Relaxed structures: I4/mmm Ba2ZnN2(001) on P42/mnm SnO2(100)

5 cells of Ba2ZnN2(001) on 6 of SnO2(100), with [120] along [010]; the film is strained by +3.7% and +2.5% in the plane and −1.5% along its normal. The learned potential PET-MAD placed the film on the substrate, for up to three pairs of terminations. DFT then relaxed up to 6 Å on each side of the interface, with the rest of the substrate held and the rest of the film rigid, and the same atoms of each slab alone.

The interface (40 Ba, 40 N, 96 O, 48 Sn and 20 Zn atoms), relaxed in r2SCAN+rVV10:
244
Lattice="0 9.5039 0 -9.6145 0 0 0 0 60.48" pbc="T T F"
O -6.41 1.725 7.922
O -3.206 1.725 7.922
O -0.001 1.725 7.922
O -6.41 6.477 7.922
O -3.206 6.477 7.922
O -0.001 6.477 7.922
Sn -8.013 2.321 8.957
Sn -4.808 2.321 8.957
Sn -1.603 2.321 8.957
Sn -8.013 7.073 8.957
Sn -4.808 7.073 8.957
Sn -1.603 7.073 8.957
O -6.41 3.425 9.816
O -3.205 3.425 9.816
O 0 3.425 9.816
O -6.41 8.177 9.816
O -3.205 8.177 9.816
O 0 8.177 9.816
O -8.013 0.973 10.473
O -4.809 0.973 10.473
O -1.604 0.973 10.473
O -8.013 5.725 10.473
O -4.809 5.725 10.473
O -1.604 5.725 10.473
Sn -6.411 0.005 11.358
Sn -3.206 0.005 11.358
Sn -0.001 0.005 11.358
Sn -6.411 4.757 11.358
Sn -3.206 4.757 11.358
Sn -0.001 4.757 11.358
O -8.013 3.822 12.266
O -4.809 3.822 12.266
O -1.604 3.822 12.266
O -8.013 8.574 12.266
O -4.809 8.574 12.266
O -1.604 8.574 12.266
O -6.41 1.451 12.817
O -3.205 1.451 12.817
O 0 1.451 12.817
O -6.41 6.203 12.817
O -3.205 6.203 12.817
O 0 6.203 12.817
Sn -8.012 2.376 13.73
Sn -4.807 2.376 13.73
Sn -1.602 2.376 13.73
Sn -8.012 7.128 13.73
Sn -4.807 7.128 13.73
Sn -1.602 7.128 13.73
O -6.41 3.3 14.654
O -3.205 3.3 14.654
O 0 3.3 14.654
O -6.41 8.052 14.654
O -3.205 8.052 14.654
O 0 8.052 14.654
O -8.012 0.923 15.183
O -4.807 0.923 15.183
O -1.602 0.923 15.183
O -8.012 5.676 15.183
O -4.807 5.676 15.183
O -1.602 5.676 15.183
Sn -6.41 0 16.106
Sn -3.205 0 16.106
Sn 0 0 16.106
Sn -6.41 4.752 16.106
Sn -3.205 4.752 16.106
Sn 0 4.752 16.106
O -8.012 3.828 17.03
O -4.807 3.828 17.03
O -1.602 3.828 17.03
O -8.012 8.58 17.03
O -4.807 8.58 17.03
O -1.602 8.58 17.03
O -6.41 1.452 17.559
O -3.205 1.452 17.559
O 0 1.452 17.559
O -6.41 6.204 17.559
O -3.205 6.204 17.559
O 0 6.204 17.559
Sn -8.012 2.376 18.482
Sn -4.807 2.376 18.482
Sn -1.602 2.376 18.482
Sn -8.012 7.128 18.482
Sn -4.807 7.128 18.482
Sn -1.602 7.128 18.482
O -6.41 3.3 19.406
O -3.205 3.3 19.406
O 0 3.3 19.406
O -6.41 8.052 19.406
O -3.205 8.052 19.406
O 0 8.052 19.406
O -8.012 0.923 19.935
O -4.807 0.923 19.935
O -1.602 0.923 19.935
O -8.012 5.676 19.935
O -4.807 5.676 19.935
O -1.602 5.676 19.935
Sn -6.41 0 20.858
Sn -3.205 0 20.858
Sn 0 0 20.858
Sn -6.41 4.752 20.858
Sn -3.205 4.752 20.858
Sn 0 4.752 20.858
O -8.011 3.834 21.799
O -4.808 3.834 21.804
O -1.603 3.828 21.8
O -8.011 8.585 21.793
O -4.808 8.586 21.793
O -1.603 8.593 21.793
O -6.403 1.433 22.348
O -0.005 1.428 22.348
O -6.413 6.189 22.337
O -3.199 6.194 22.337
O -0.003 6.193 22.337
O -3.207 1.427 22.353
Sn -8.011 2.373 23.227
Sn -4.803 2.372 23.248
Sn -1.608 2.365 23.245
Sn -8.016 7.126 23.229
Sn -4.808 7.127 23.22
Sn -1.6 7.149 23.226
O -6.407 3.311 24.196
O -3.203 3.328 24.186
O -0.002 3.312 24.172
O -9.606 8.086 24.174
O -6.413 8.065 24.172
O -3.214 8.072 24.18
O -8.012 1.033 24.778
O -4.801 1.037 24.833
O -1.62 1.044 24.84
O -8.015 5.794 24.801
O -4.809 5.797 24.781
O -1.588 5.806 24.771
Sn -6.406 4.709 25.64
Sn -0.012 4.712 25.606
Sn -3.181 4.765 25.598
Sn -6.413 9.457 25.614
Sn -0.002 9.484 25.632
Sn -3.22 9.419 25.684
O -1.581 8.782 26.73
O -8.031 4.119 26.751
O -4.76 4.23 26.793
O -1.607 4.178 26.785
O -4.861 8.852 26.82
O -8.014 8.986 26.828
Ba -7.215 0.952 29.149
Ba -3.633 3.523 29.054
Ba -5.578 6.837 29.064
Ba -0.952 8.113 29.234
Ba -8.773 4.272 29.264
N -6.244 3.415 29.745
N -3.172 5.95 29.781
N -0.084 1.131 29.887
N -8.483 6.68 30.064
N -6.071 8.709 30.782
Zn -7.777 7.767 31.416
Zn -0.348 1.848 31.497
Zn -6.145 3.825 31.488
Zn -2.579 5.953 31.471
Zn -4.734 9.438 31.78
Ba -9.091 5.056 33.201
N -2.195 6.001 33.247
N -3.849 0.387 33.274
Ba -7.271 1.16 33.298
N -0.361 2.327 33.253
Ba -3.217 3.029 33.309
N -6.101 4.095 33.281
Ba -5.276 6.719 33.304
N -7.996 7.95 33.305
Ba -1.358 8.715 33.286
Ba -4.24 0.22 35.773
Ba -0.394 2.121 35.773
Ba -6.163 4.022 35.773
Ba -2.317 5.923 35.773
Ba -8.086 7.824 35.773
N -7.128 1.167 35.931
N -3.282 3.068 35.931
N -9.051 4.969 35.931
N -5.205 6.87 35.931
N -1.359 8.771 35.931
Zn -7.126 1.169 37.755
Zn -3.28 3.07 37.755
Zn -9.049 4.971 37.755
Zn -5.203 6.872 37.755
Zn -1.357 8.772 37.755
N -7.125 1.169 39.58
N -3.279 3.07 39.58
N -9.048 4.971 39.58
N -5.202 6.872 39.58
N -1.357 8.773 39.58
Ba -4.24 0.221 39.737
Ba -0.394 2.122 39.737
Ba -6.162 4.022 39.737
Ba -2.317 5.923 39.737
Ba -8.085 7.824 39.737
Ba -7.124 1.171 42.136
Ba -3.279 3.072 42.136
Ba -9.047 4.973 42.136
Ba -5.202 6.873 42.136
Ba -1.356 8.774 42.136
N -4.243 0.217 42.294
N -0.398 2.118 42.294
N -6.166 4.019 42.294
N -2.32 5.919 42.294
N -8.089 7.82 42.294
Zn -4.241 0.219 44.119
Zn -0.395 2.12 44.119
Zn -6.164 4.02 44.119
Zn -2.318 5.921 44.119
Zn -8.087 7.822 44.119
N -4.241 0.219 45.944
N -0.395 2.12 45.944
N -6.164 4.021 45.944
N -2.318 5.921 45.944
N -8.087 7.822 45.944
Ba -7.124 1.171 46.1
Ba -3.278 3.072 46.1
Ba -9.047 4.973 46.1
Ba -5.201 6.874 46.1
Ba -1.355 8.774 46.1
Ba -4.24 0.218 48.483
Ba -0.395 2.119 48.483
Ba -6.163 4.02 48.483
Ba -2.318 5.92 48.483
Ba -8.086 7.821 48.483
N -7.132 1.172 48.607
N -3.286 3.072 48.607
N -9.055 4.973 48.607
N -5.209 6.874 48.607
N -1.363 8.775 48.607
Zn -7.118 1.165 50.426
Zn -3.272 3.066 50.426
Zn -9.041 4.967 50.426
Zn -5.195 6.868 50.426
Zn -1.35 8.768 50.426
N -7.106 1.161 52.232
N -3.26 3.062 52.232
N -9.028 4.963 52.232
N -5.183 6.863 52.232
N -1.337 8.764 52.232
Ba -4.219 0.214 52.555
Ba -0.373 2.114 52.555
Ba -6.141 4.015 52.555
Ba -2.296 5.916 52.555
Ba -8.064 7.817 52.555

The strained slab of I4/mmm Ba2ZnN2(001) alone (40 Ba, 40 N and 20 Zn atoms), relaxed in r2SCAN+rVV10:
100
Lattice="0 9.5039 0 -9.6145 0 0 0 0 38.4" pbc="T T F"
Ba -7.276 1.127 7.66
Ba -3.432 3.031 7.658
Ba -9.2 4.93 7.66
Ba -5.355 6.826 7.66
Ba -1.509 8.733 7.659
N -1.121 1.841 7.989
N -6.886 3.745 7.986
N -3.044 5.64 7.989
N -8.814 7.545 7.989
N -4.969 9.441 7.99
Zn -4.403 0.155 9.699
Zn -0.556 2.057 9.699
Zn -6.324 3.957 9.698
Zn -2.479 5.858 9.699
Zn -8.248 7.759 9.699
N -4.049 0.28 11.475
N -0.204 2.181 11.475
N -5.974 4.08 11.475
N -2.126 5.983 11.475
N -7.894 7.882 11.475
Ba -7.162 1.157 11.617
Ba -3.316 3.056 11.616
Ba -9.084 4.958 11.617
Ba -5.239 6.859 11.616
Ba -1.393 8.759 11.616
Ba -4.243 0.217 14.019
Ba -0.397 2.118 14.019
Ba -6.165 4.019 14.019
Ba -2.32 5.92 14.019
Ba -8.088 7.82 14.019
N -7.13 1.164 14.177
N -3.284 3.065 14.177
N -9.053 4.966 14.177
N -5.207 6.866 14.177
N -1.361 8.767 14.177
Zn -7.128 1.166 16.002
Zn -3.282 3.067 16.002
Zn -9.051 4.967 16.002
Zn -5.205 6.868 16.002
Zn -1.359 8.769 16.002
N -7.128 1.166 17.826
N -3.282 3.067 17.826
N -9.051 4.968 17.826
N -5.205 6.868 17.826
N -1.359 8.769 17.826
Ba -4.242 0.218 17.983
Ba -0.396 2.118 17.983
Ba -6.165 4.019 17.983
Ba -2.319 5.92 17.983
Ba -8.088 7.821 17.983
Ba -7.127 1.168 20.383
Ba -3.281 3.068 20.383
Ba -9.05 4.969 20.383
Ba -5.204 6.87 20.383
Ba -1.358 8.771 20.383
N -4.246 0.214 20.541
N -0.4 2.115 20.541
N -6.169 4.015 20.541
N -2.323 5.916 20.541
N -8.092 7.817 20.541
Zn -4.244 0.216 22.365
Zn -0.398 2.116 22.365
Zn -6.167 4.017 22.365
Zn -2.321 5.918 22.365
Zn -8.09 7.819 22.365
N -4.244 0.216 24.19
N -0.398 2.116 24.19
N -6.166 4.017 24.19
N -2.321 5.918 24.19
N -8.089 7.819 24.19
Ba -7.126 1.168 24.347
Ba -3.281 3.069 24.347
Ba -9.049 4.97 24.347
Ba -5.204 6.87 24.347
Ba -1.358 8.771 24.347
Ba -4.243 0.215 26.729
Ba -0.397 2.115 26.729
Ba -6.166 4.016 26.729
Ba -2.32 5.917 26.729
Ba -8.089 7.818 26.729
N -7.135 1.168 26.853
N -3.289 3.069 26.853
N -9.057 4.97 26.853
N -5.212 6.871 26.853
N -1.366 8.771 26.853
Zn -7.121 1.162 28.672
Zn -3.275 3.063 28.672
Zn -9.044 4.963 28.672
Zn -5.198 6.864 28.672
Zn -1.352 8.765 28.672
N -7.108 1.158 30.478
N -3.262 3.058 30.478
N -9.031 4.959 30.478
N -5.185 6.86 30.478
N -1.339 8.761 30.478
Ba -4.221 0.21 30.801
Ba -0.375 2.111 30.801
Ba -6.144 4.012 30.801
Ba -2.298 5.913 30.801
Ba -8.067 7.813 30.801
